Relaxed point defects in MgMn3O4 (Pm-3m)

Each is one defect in a periodic cell, named by the atoms that it adds and removes. Nearby atoms may have rearranged, and its site needn't be the most stable one. Unless it was free, the lattice is the bulk crystal's, which may come from another functional.

One Mn vacancy (Mg12Mn35O48, net moment 3 μB), relaxed in r2SCAN+U:
95
Lattice="-4.3518 -4.3518 -8.7611 -0.0863 13.1417 13.1417 4.3806 8.7899 -4.4381" pbc="T T T"
Mg 0.027 4.508 -13.105
O 0.024 4.323 -10.991
Mg 0.016 4.495 -8.875
Mn 2.132 6.618 -8.859
O -2.174 0.025 -8.774
O 0.007 6.624 -8.705
Mn -2.239 -0.002 -6.59
O -2.181 2.238 -6.599
Mn -0.023 2.236 -6.605
O 0.022 4.398 -6.581
Mn 0.007 6.624 -6.597
O 2.226 6.616 -6.633
O -0.003 8.824 -6.556
O -2.2 0.022 -4.406
Mn -2.213 2.216 -4.4
O 0.018 2.216 -4.423
O -2.204 4.417 -4.397
Mg 0 4.409 -4.409
Mn -2.197 6.609 -4.423
O -0.019 6.602 -4.395
Mn 2.213 6.603 -4.419
Mg -0.005 8.8 -4.397
O 2.2 8.796 -4.413
O -0.035 10.999 -4.288
O -0.034 13.22 -2.269
Mn -2.19 0.014 -2.19
O -2.226 2.202 -2.186
Mn -0.007 2.195 -2.222
Mn -2.202 4.377 -2.194
O -0.023 4.421 -2.238
O -2.426 6.6 -2.203
Mn 0.023 6.582 -2.213
O 2.181 6.58 -2.22
O -0.036 8.761 -2.233
Mn 2.239 8.821 -2.229
Mn -0.056 11.001 -2.242
O 1.833 10.98 -2.25
O -0.035 10.995 -0.186
O -0.007 2.194 -0.114
O -0.03 6.623 -0.052
Mg -0.023 8.79 -0.062
Mn 2.244 10.978 -0.098
Mg -0.027 13.19 -0.077
O 2.167 13.163 -0.064
O -0.041 15.351 -0.056
Mn -2.133 2.2 0.041
O -2.203 4.396 -0.004
Mn -2.199 6.598 0.01
Mn 2.176 6.585 -0.029
O -2.217 8.808 -0.036
O 2.174 8.793 -0.044
Mg -0.017 4.324 0.057
Mn 2.163 13.163 2.142
O 2.164 15.35 2.147
Mn 4.33 15.347 2.125
Mn 2.065 17.602 2.143
Mn -2.151 4.358 2.18
O -0.024 4.495 2.171
Mn -4.417 6.612 2.199
O -2.25 6.61 2.176
Mn -0.032 6.613 2.172
Mn -2.249 8.797 2.181
O -0.04 8.818 2.164
Mn 2.164 8.787 2.155
O -2.196 10.991 2.16
Mn -0.043 10.98 2.161
O 2.11 10.969 2.163
O -0.047 13.142 2.159
Mn -2.251 13.173 2.168
Mn -0.055 15.348 2.151
Mg -0.028 4.311 4.287
Mn 2.113 15.362 4.313
O 2.116 17.564 4.326
Mn -2.233 6.585 4.381
O -0.046 6.607 4.379
O -2.253 8.797 4.387
Mg -0.059 8.769 4.401
Mn -2.331 10.983 4.421
Mg -0.064 13.171 4.385
O 2.131 13.152 4.359
O -0.056 15.337 4.375
O -0.051 10.965 4.51
Mn 2.133 13.156 6.542
O 2.338 15.361 6.526
Mn 2.116 17.583 6.517
O -0.053 8.739 6.591
O -1.919 10.98 6.573
Mn -0.031 10.96 6.565
O -0.05 13.2 6.556
O -0.051 10.961 8.61
Mg -0.081 13.16 8.719
Mn 2.11 15.351 8.747
O 2.117 17.543 8.72
Mg -0.058 8.761 8.761
O -0.083 13.135 10.878
